Relaxed structures: Fd-3m LiGa(110) on Fm-3m Cu(110)

3 cells of LiGa(110) on 9 of Cu(110), with [1-12] along [1-1-4]; the film is strained by +0.7% and +0.7% in the plane and +0.0% along its normal. The learned potential PET-MAD placed the film on the substrate, for up to three pairs of terminations. DFT then relaxed up to 6 Å on each side of the interface, with the rest of the substrate held and the rest of the film rigid, and the same atoms of each slab alone.

The interface (90 Cu, 36 Ga and 36 Li atoms), relaxed in r2SCAN+rVV10:
162
Lattice="2.5239 7.1388 0 -10.0957 3.5694 0 0 0 38.4" pbc="T T F"
Cu -3.782 1.783 7.111
Cu -1.258 1.783 7.111
Cu -8.83 5.352 7.111
Cu -6.306 5.352 7.111
Cu -3.782 5.352 7.111
Cu -1.258 5.352 7.111
Cu 1.266 5.352 7.111
Cu -6.306 8.921 7.111
Cu -3.782 8.921 7.111
Cu -10.092 3.568 8.246
Cu -7.568 3.568 8.246
Cu -5.044 3.568 8.246
Cu -2.52 3.568 8.246
Cu 0.004 3.568 8.246
Cu -7.568 7.137 8.246
Cu -5.044 7.137 8.246
Cu -2.52 7.137 8.246
Cu 0.004 7.137 8.246
Cu -3.781 1.785 9.543
Cu -1.257 1.785 9.543
Cu -8.829 5.354 9.543
Cu -6.305 5.354 9.543
Cu -3.781 5.354 9.543
Cu -1.257 5.354 9.543
Cu 1.267 5.354 9.543
Cu -6.305 8.924 9.543
Cu -3.781 8.924 9.543
Cu -10.094 3.569 10.778
Cu -7.57 3.569 10.778
Cu -5.046 3.569 10.778
Cu -2.523 3.569 10.778
Cu 0.001 3.569 10.778
Cu -7.57 7.139 10.778
Cu -5.046 7.139 10.778
Cu -2.523 7.139 10.778
Cu 0.001 7.139 10.778
Cu -3.786 1.785 12.017
Cu -1.262 1.785 12.017
Cu -8.834 5.354 12.017
Cu -6.31 5.354 12.017
Cu -3.786 5.354 12.017
Cu -1.262 5.354 12.017
Cu 1.262 5.354 12.017
Cu -6.31 8.924 12.017
Cu -3.786 8.923 12.017
Cu -7.575 3.563 13.282
Cu -5.049 3.567 13.27
Cu -2.524 3.567 13.278
Cu 0.002 3.561 13.275
Cu -7.575 7.147 13.275
Cu -5.05 7.14 13.278
Cu -2.524 7.141 13.27
Cu 0.001 7.144 13.282
Cu 2.523 7.138 13.29
Cu -3.78 1.779 14.528
Cu -8.83 5.345 14.545
Cu -6.313 5.351 14.52
Cu -3.788 5.353 14.533
Cu -1.263 5.356 14.52
Cu 1.255 5.362 14.545
Cu -3.795 8.928 14.527
Cu -1.259 1.77 14.561
Cu -6.316 8.937 14.562
Cu -7.587 3.571 15.817
Cu -5.043 3.555 15.759
Cu -2.51 3.551 15.793
Cu -0.004 3.563 15.767
Cu -7.572 7.144 15.768
Cu 0.01 7.134 15.817
Cu 2.522 7.138 15.825
Cu -5.067 7.155 15.793
Cu -2.533 7.151 15.758
Cu -3.771 1.774 17.042
Cu -6.308 5.335 16.997
Cu -3.789 5.353 17.006
Cu -1.269 5.37 16.997
Cu -3.807 8.931 17.041
Cu -1.274 1.782 17.143
Cu 1.294 5.328 17.072
Cu -8.872 5.378 17.07
Cu -6.304 8.924 17.145
Cu -5.061 3.508 18.215
Cu -0.036 3.628 18.24
Cu -7.542 7.076 18.24
Cu -2.517 7.196 18.214
Cu -7.623 3.609 18.344
Cu -2.596 3.589 18.284
Cu -4.983 7.115 18.284
Cu 0.045 7.097 18.345
Cu 2.521 7.139 18.319
Ga -6.224 5.284 19.534
Ga -1.352 5.42 19.532
Li -3.696 1.551 19.84
Li -3.886 9.147 19.833
Li 1.235 5.041 19.92
Li -8.814 5.662 19.923
Ga -4.044 4.102 20.33
Ga -3.533 6.598 20.329
Ga -1.181 0.479 20.429
Li -1.361 3.042 20.353
Li -6.221 7.658 20.354
Ga -6.395 10.22 20.427
Li -6.744 3.841 21.984
Li -0.825 6.855 21.988
Li -2.499 4.864 22.327
Li -5.071 5.835 22.329
Ga 0.024 3.973 22.427
Ga -7.594 6.721 22.429
Ga -4.187 2.772 22.493
Li -9.334 4.696 22.508
Li 1.764 5.997 22.506
Ga -3.382 7.927 22.493
Ga -1.729 1.868 22.571
Ga -5.84 8.83 22.57
Li -6.328 2.322 24.549
Li -1.242 8.375 24.549
Li -2.143 3.438 24.634
Ga -4.639 4.332 24.604
Ga -7.147 5.197 24.578
Ga -0.423 5.497 24.578
Ga -2.931 6.364 24.603
Li -5.428 7.259 24.634
Li 0.414 2.529 24.677
Ga -8.845 3.143 24.681
Ga 1.275 7.551 24.68
Li -7.985 8.167 24.678
Ga -1.677 1.918 26.814
Ga -4.207 2.829 26.815
Li -6.731 3.721 26.822
Ga -0.001 4.019 26.815
Li -9.249 4.597 26.821
Li -2.524 4.911 26.822
Li -5.043 5.786 26.821
Li 1.682 6.101 26.822
Ga -7.566 6.677 26.814
Li -0.836 6.976 26.821
Ga -3.36 7.867 26.814
Ga -5.89 8.778 26.815
Li -6.316 2.255 28.969
Li 0.427 2.496 28.969
Ga -8.842 3.138 29.035
Li -2.11 3.444 28.969
Ga -4.636 4.328 29.035
Ga -7.149 5.178 29.038
Ga -0.429 5.518 29.035
Ga -2.943 6.368 29.038
Li -5.462 7.255 28.969
Ga 1.264 7.558 29.038
Li -7.999 8.204 28.969
Li -1.255 8.445 28.969
Ga -1.705 2.008 31.148
Ga -4.184 2.747 31.148
Ga 0.022 3.936 31.148
Ga -7.594 6.767 31.148
Ga -3.388 7.957 31.148
Ga -5.867 8.696 31.148
Li -6.698 3.588 31.403
Li -9.293 4.733 31.39
Li -2.492 4.778 31.403
Li -5.087 5.923 31.39
Li 1.715 5.967 31.403
Li -0.88 7.113 31.39

The strained slab of Fd-3m LiGa(110) alone (36 Ga and 36 Li atoms), relaxed in r2SCAN+rVV10:
72
Lattice="2.5239 7.1388 0 -10.0957 3.5694 0 0 0 25.6" pbc="T T F"
Li -6.35 2.356 7
Li 0.471 2.374 6.987
Li -2.143 3.542 7.011
Li -5.418 7.138 7.001
Li -8.032 8.301 7.01
Li -1.212 8.326 7
Ga -8.856 3.173 7.377
Ga -4.65 4.364 7.378
Ga -7.12 5.13 7.376
Ga -0.443 5.554 7.377
Ga -2.913 6.318 7.376
Ga 1.294 7.508 7.376
Ga -1.692 1.95 9.466
Ga -4.188 2.78 9.464
Li -6.697 3.647 9.519
Ga 0.019 3.969 9.462
Li -9.279 4.657 9.518
Li -2.49 4.838 9.521
Li -5.072 5.845 9.521
Li 1.716 6.028 9.521
Ga -7.58 6.71 9.467
Li -0.866 7.035 9.521
Ga -3.374 7.9 9.464
Ga -5.871 8.729 9.464
Li 0.435 2.519 11.71
Li -2.107 3.403 11.712
Ga -4.622 4.292 11.686
Ga -7.146 5.198 11.687
Ga -0.415 5.482 11.686
Ga -2.94 6.388 11.687
Li -5.455 7.278 11.71
Ga 1.267 7.578 11.687
Li -7.996 8.163 11.712
Li -1.248 8.468 11.71
Li -3.79 9.352 11.711
Ga -6.304 10.242 11.686
Ga -1.672 1.91 13.898
Ga -4.202 2.821 13.899
Li -6.725 3.713 13.906
Ga 0.004 4.01 13.899
Li -9.244 4.588 13.905
Li -2.519 4.903 13.906
Li -5.038 5.778 13.905
Li 1.688 6.093 13.906
Ga -7.561 6.669 13.898
Li -0.831 6.968 13.905
Ga -3.354 7.859 13.898
Ga -5.885 8.77 13.899
Li -6.311 2.246 16.053
Li 0.432 2.488 16.053
Ga -8.837 3.13 16.12
Li -2.105 3.436 16.053
Ga -4.631 4.32 16.12
Ga -7.144 5.17 16.122
Ga -0.424 5.51 16.12
Ga -2.938 6.36 16.122
Li -5.457 7.247 16.053
Ga 1.269 7.55 16.122
Li -7.994 8.195 16.053
Li -1.25 8.437 16.053
Ga -1.7 2 18.233
Ga -4.179 2.739 18.232
Ga 0.028 3.928 18.232
Ga -7.589 6.759 18.233
Ga -3.383 7.949 18.233
Ga -5.862 8.687 18.232
Li -6.693 3.58 18.487
Li -9.288 4.725 18.475
Li -2.487 4.769 18.487
Li -5.081 5.915 18.475
Li 1.72 5.959 18.487
Li -0.875 7.105 18.475
